Relaxed point defects in Gd3Y13O24 (P1)

Each is one defect in a periodic cell, named by the atoms that it adds and removes. Nearby atoms may have rearranged, and its site needn't be the most stable one. Unless it was free, the lattice is the bulk crystal's, which may come from another functional.

One interstitial Ga atom (GaGd6O48Y26, net moment 13 μB), relaxed in r2SCAN with the lattice free:
81
Lattice="6.1677 8.7143 0.0537 -6.1089 4.3621 7.5636 6.2164 -4.3446 7.6416" pbc="T T T"
Y 3.508 4.074 0.549
O 0.901 0.68 2.033
Y 3.101 7.197 2.168
Y 0.094 2.927 2.292
O 2.29 3.286 2.301
O 4.348 5.296 2.319
Y 3.088 1.126 2.407
O 4.094 8.512 3.727
O 6.814 6.373 3.771
Y 0.051 6.542 3.817
O 4.397 2.151 3.984
Y 3.356 4.199 4.087
O 2.269 6.23 4.136
Y 6.347 8.608 4.079
O 2.414 -0.013 4.312
Y -2.643 1.911 4.295
Y 6.603 1.904 4.348
O -0.33 2.071 4.353
O 8.853 5.271 5.429
Ga 4.451 -2.725 5.598
Gd 3.53 7.335 5.725
O 2.273 3.102 5.792
O -0.27 5.496 5.808
O 4.424 5.146 5.872
Y -2.595 5.603 5.936
Gd 0.433 9.912 5.934
Gd 3.546 1.112 5.96
O -2.281 3.377 6.004
Y 6.628 5.587 5.952
O 6.955 3.36 6.108
O 5.765 7.752 6.148
O 2.681 9.419 6.111
O 5.816 0.774 6.192
Y 9.287 3.191 6.24
Y 0.06 3.266 6.214
O -0.412 8.532 7.542
Gd 6.209 -4.281 7.625
Gd 3.144 4.333 7.622
O 2.663 -0.142 7.652
O 2.525 6.626 7.652
O -0.553 1.712 7.758
O 8.693 1.709 7.845
Y 3.329 10.764 7.801
O 5.848 -1.914 7.923
Y 6.425 2.088 7.924
Y 0.255 6.37 7.88
O 1.053 11.083 7.924
O 4.157 2.34 7.984
Y 3.398 -2.227 8.091
O -2.023 6.183 8.071
O 7.304 6.15 8.086
Y 6.626 8.431 8.137
O 0.902 4.205 8.184
O 10.119 4.264 8.228
Y 0.431 9.496 9.445
O -2.187 3.446 9.464
O 2.735 9.419 9.526
Y 3.56 0.865 9.567
O 4.034 5.037 9.619
Y 0.029 2.82 9.735
O 7.133 3.414 9.651
O 5.908 0.787 9.753
Y 3.156 7.217 9.769
O 5.405 7.587 9.837
O 1.331 0.973 9.919
O 0.813 7.284 9.915
O 3.923 -1.335 10.013
Y 6.25 5.445 10.01
Y 2.923 10.989 11.111
O -1.057 1.586 11.345
O 1.046 4.071 11.373
O 3.924 2.011 11.46
Y 3.373 4.216 11.636
O 7.537 6.515 11.555
Y 6.497 8.527 11.663
O 2.807 6.409 11.895
O 5.627 4.312 11.959
O 1.406 0.848 13.403
O 5.394 7.406 13.382
Gd 0.631 3.122 13.509
O 2.826 3.47 13.738
